Relaxed structures from a DFT study of CH3C(CH2)CH2 adsorbed on Al/Ir-terminated IrAl(110)

They can include metastable forms and reference structures, such as a clean host or a free molecule. Learned potentials proposed many of the starting structures, and made any amorphous part.

A slab (Al32C4H7Ir32), relaxed in rev-vdW-DF2 with the first 32 atoms held:
75
Lattice="10.4141 0 0 -3.4714 9.8185 0 0 0 22.5" pbc="T T F"
Ir 0.868 1.227 6
Al 3.471 1.227 6
Ir 6.075 1.227 6
Al 8.678 1.227 6
Al 0 3.682 6
Ir 2.603 3.682 6
Al 5.207 3.682 6
Ir 7.81 3.682 6
Ir -0.868 6.136 6
Al 1.736 6.136 6
Ir 4.339 6.136 6
Al 6.943 6.136 6
Al -1.736 8.591 6
Ir 0.868 8.591 6
Al 3.471 8.591 6
Ir 6.075 8.591 6
Al 0 0 8.126
Ir 2.603 0 8.126
Al 5.207 0 8.126
Ir 7.81 0 8.126
Ir -0.868 2.455 8.126
Al 1.736 2.455 8.126
Ir 4.339 2.455 8.126
Al 6.943 2.455 8.126
Al -1.736 4.909 8.126
Ir 0.868 4.909 8.126
Al 3.471 4.909 8.126
Ir 6.075 4.909 8.126
Ir -2.603 7.364 8.126
Al 0 7.364 8.126
Ir 2.603 7.364 8.126
Al 5.207 7.364 8.126
Ir 0.835 1.243 10.204
Ir 6.081 1.223 10.196
Ir 2.567 3.71 10.224
Ir 7.84 3.655 10.201
Ir -0.829 6.119 10.221
Ir 4.335 6.136 10.198
Ir 0.873 8.587 10.196
Ir 6.072 8.592 10.197
Al 3.474 1.225 10.276
Al 8.67 1.212 10.31
Al 0.003 3.687 10.32
Al 5.212 3.682 10.254
Al 1.745 6.141 10.322
Al 6.94 6.137 10.277
Al -1.737 8.594 10.256
Al 3.474 8.591 10.261
Ir 4.37 2.475 12.265
Ir 6.062 4.881 12.27
Ir -2.579 7.381 12.269
Ir 2.642 7.408 12.293
Ir -0.883 9.796 12.271
Ir 4.32 9.778 12.295
Al 1.802 2.403 12.395
Ir -0.84 2.497 12.422
Al 8.61 4.937 12.385
Al 5.186 0.021 12.535
Al 6.959 2.429 12.509
Ir 0.878 4.864 12.494
Al 3.489 4.936 12.491
Al 5.245 7.341 12.539
Al 0.028 7.378 12.463
Al 6.925 9.815 12.502
C -0.502 2.905 14.531
C 0.621 3.891 14.623
C 0.341 5.293 14.589
H -0.696 5.613 14.755
H -0.263 1.968 15.048
H 2.218 2.433 15.025
H 8.984 3.317 14.956
H 1.073 5.963 15.049
H 2.691 4.131 15.282
C 1.856 3.42 15.359
H 1.583 3.314 16.425

A slab (Al32C4H7Ir32), relaxed in rev-vdW-DF2 with the first 32 atoms held:
75
Lattice="10.4141 0 0 -3.4714 9.8185 0 0 0 22.5" pbc="T T F"
Ir 0.868 1.227 6
Al 3.471 1.227 6
Ir 6.075 1.227 6
Al 8.678 1.227 6
Al 0 3.682 6
Ir 2.603 3.682 6
Al 5.207 3.682 6
Ir 7.81 3.682 6
Ir -0.868 6.136 6
Al 1.736 6.136 6
Ir 4.339 6.136 6
Al 6.943 6.136 6
Al -1.736 8.591 6
Ir 0.868 8.591 6
Al 3.471 8.591 6
Ir 6.075 8.591 6
Al 0 0 8.126
Ir 2.603 0 8.126
Al 5.207 0 8.126
Ir 7.81 0 8.126
Ir -0.868 2.455 8.126
Al 1.736 2.455 8.126
Ir 4.339 2.455 8.126
Al 6.943 2.455 8.126
Al -1.736 4.909 8.126
Ir 0.868 4.909 8.126
Al 3.471 4.909 8.126
Ir 6.075 4.909 8.126
Ir -2.603 7.364 8.126
Al 0 7.364 8.126
Ir 2.603 7.364 8.126
Al 5.207 7.364 8.126
Ir 0.862 1.232 10.196
Ir 6.075 1.223 10.198
Ir 2.567 3.701 10.202
Ir 7.813 3.68 10.197
Ir -0.843 6.112 10.204
Ir 4.309 6.168 10.221
Ir 0.906 8.566 10.224
Ir 6.069 8.595 10.196
Al 3.469 1.232 10.254
Al 8.678 1.23 10.261
Al -0.011 3.669 10.31
Al 5.208 3.68 10.277
Al 1.74 6.141 10.32
Al 6.946 6.136 10.256
Al -1.739 8.593 10.276
Al 3.473 8.602 10.322
Ir 2.613 0.036 12.266
Ir 7.84 0.051 12.293
Ir 4.317 2.433 12.27
Ir 9.515 2.423 12.296
Ir 6.083 4.939 12.268
Ir 7.796 7.342 12.27
Ir 0.901 4.95 12.423
Al 3.52 4.854 12.387
Al -0.071 7.41 12.393
Al 5.227 0.025 12.49
Al 1.706 2.461 12.511
Al 6.909 2.483 12.539
Al 8.682 4.891 12.501
Ir 2.558 7.357 12.492
Al 5.212 7.395 12.462
Al -3.444 9.805 12.536
C 1.134 5.439 14.529
C 1.726 6.812 14.618
C 3.147 6.974 14.581
H 3.769 6.083 14.745
H 1.802 4.687 14.975
H 0.16 5.386 15.033
H -0.144 7.895 15.031
H 3.564 7.873 15.043
H 1.335 8.853 15.292
C 0.905 7.843 15.363
H 0.89 7.545 16.428

A slab (Al32C4H7Ir32), relaxed in rev-vdW-DF2 with the first 32 atoms held:
75
Lattice="10.4141 0 0 -3.4714 9.8185 0 0 0 22.5" pbc="T T F"
Ir 0.868 1.227 6
Al 3.471 1.227 6
Ir 6.075 1.227 6
Al 8.678 1.227 6
Al 0 3.682 6
Ir 2.603 3.682 6
Al 5.207 3.682 6
Ir 7.81 3.682 6
Ir -0.868 6.136 6
Al 1.736 6.136 6
Ir 4.339 6.136 6
Al 6.943 6.136 6
Al -1.736 8.591 6
Ir 0.868 8.591 6
Al 3.471 8.591 6
Ir 6.075 8.591 6
Al 0 0 8.126
Ir 2.603 0 8.126
Al 5.207 0 8.126
Ir 7.81 0 8.126
Ir -0.868 2.455 8.126
Al 1.736 2.455 8.126
Ir 4.339 2.455 8.126
Al 6.943 2.455 8.126
Al -1.736 4.909 8.126
Ir 0.868 4.909 8.126
Al 3.471 4.909 8.126
Ir 6.075 4.909 8.126
Ir -2.603 7.364 8.126
Al 0 7.364 8.126
Ir 2.603 7.364 8.126
Al 5.207 7.364 8.126
Ir 6.063 1.212 10.185
Ir 0.809 1.271 10.243
Ir 2.603 3.683 10.206
Ir 7.838 3.658 10.215
Ir 4.384 6.1 10.23
Ir -0.858 6.151 10.18
Ir 0.867 8.591 10.192
Ir 6.075 8.59 10.197
Al 3.454 1.227 10.264
Al 8.665 1.209 10.289
Al 0.002 3.694 10.316
Al 5.216 3.682 10.31
Al 1.758 6.143 10.262
Al 6.95 6.135 10.293
Al -1.733 8.62 10.258
Al 3.47 8.562 10.257
Ir 2.587 0.024 12.277
Ir 4.315 2.418 12.285
Al 6.881 2.396 12.341
Al -1.689 5.02 12.346
Ir 0.903 4.969 12.28
Ir -2.577 7.436 12.26
Ir 2.615 7.351 12.281
Ir 4.315 9.751 12.262
Ir 6.155 4.923 12.382
Al 10.399 0.022 12.51
Al 1.727 2.471 12.499
Ir 9.486 2.49 12.468
Al 3.518 4.907 12.535
Al 5.219 7.337 12.536
Al 1.701 9.773 12.524
Al 0.024 7.416 12.552
C 7.423 4.371 14.254
C 8.123 3.033 14.42
C -0.87 2.922 14.608
H 8.105 5.191 14.559
H 6.23 1.962 14.822
H -0.297 3.836 14.792
H 6.559 4.441 14.929
H 7.699 0.969 15.034
C 7.285 1.982 15.141
H -0.522 2.066 15.193
H 7.293 2.263 16.211
